Relaxed crystal structures

Y3C2Cl2 (R-3m), relaxed in r2SCAN+D4:
{"group": "R-3m", "cell": {"a": 3.635, "c": 37.087}, "sites": [["Y", "3a", 0, 0, 0], ["Y", "6c", 0, 0, 0.4106], ["C", "6c", 0, 0, 0.2919], ["Cl", "6c", 0, 0, 0.1249]]}

Y3C4I2 (C2/m), relaxed in r2SCAN+D4:
{"group": "C2/m", "cell": {"a": 7.31, "b": 3.825, "c": 13.661, "beta": 95.46}, "sites": [["Y", "2a", 0, 0, 0], ["Y", "4i", 0.771, 0, 0.2131], ["C", "4i", 0.3027, 0, 0.09], ["C", "4i", 0.4675, 0, 0.1364], ["I", "4i", 0.1317, 0, 0.3674]]}

YCI (P21/c), relaxed in r2SCAN+D4:
{"group": "P2_1/a", "cell": {"a": 6.982, "b": 4.134, "c": 10.522, "beta": 91.81}, "sites": [["Y", "4e", 0.824, 0.5607, 0.1291], ["C", "4e", 0.9583, 0.1242, 0.0266], ["I", "4e", 0.662, 0.026, 0.3287]]}

YCBr (C2/m), relaxed in r2SCAN+D4:
{"group": "C2/m", "cell": {"a": 6.967, "b": 3.778, "c": 9.967, "beta": 94.73}, "sites": [["Y", "4i", 0.6435, 0, 0.1465], ["C", "4i", 0.9263, 0, 0.0381], ["Br", "4i", 0.3233, 0, 0.3349]]}

YCAt (C2/m), relaxed in r2SCAN+D4:
{"group": "C2/m", "cell": {"a": 7.373, "b": 3.941, "c": 10.786, "beta": 93.37}, "sites": [["Y", "4i", 0.647, 0, 0.1252], ["C", "4i", 0.9229, 0, 0.0283], ["At", "4i", 0.3278, 0, 0.3296]]}

YCI (C2/m), relaxed in r2SCAN+D4:
{"group": "C2/m", "cell": {"a": 7.26, "b": 3.897, "c": 10.715, "beta": 100.28}, "sites": [["Y", "4i", 0.4011, 0, 0.1308], ["C", "4i", 0.0873, 0, 0.031], ["I", "4i", 0.7916, 0, 0.3293]]}

Y4C3Br4 (P2/m), relaxed in r2SCAN+D4:
{"group": "P2/m", "cell": {"a": 6.896, "b": 3.747, "c": 9.804, "beta": 91.98}, "sites": [["Y", "2m", 0.6319, 0, 0.1494], ["Y", "2n", 0.1749, 0.5, 0.131], ["C", "2m", 0.9187, 0, 0.0321], ["C", "1e", 0.5, 0.5, 0], ["Br", "2m", 0.3172, 0, 0.3339], ["Br", "2n", 0.8395, 0.5, 0.3301]]}

Y4C3Br4 (P-1), relaxed in r2SCAN+D4:
{"group": "P-1", "cell": {"a": 6.971, "b": 3.836, "c": 9.652, "alpha": 89.89, "beta": 90.26, "gamma": 95.41}, "sites": [["Y", "2i", 0.6392, 0.0329, 0.142], ["Y", "2i", 0.1837, 0.4437, 0.1346], ["C", "2i", 0.9248, 0.0901, 0.0035], ["C", "1e", 0.5, 0.5, 0], ["Br", "2i", 0.3318, -0.0184, 0.3386], ["Br", "2i", 0.8411, 0.5541, 0.3212]]}

YCBr (C2/m), relaxed in r2SCAN+D4:
{"group": "C2/m", "cell": {"a": 6.302, "b": 4.542, "c": 9.451, "beta": 92.06}, "sites": [["Y", "4i", 0.3175, 0, 0.1439], ["C", "4g", 0, 0.147, 0], ["Br", "4i", 0.7085, 0, 0.3315]]}
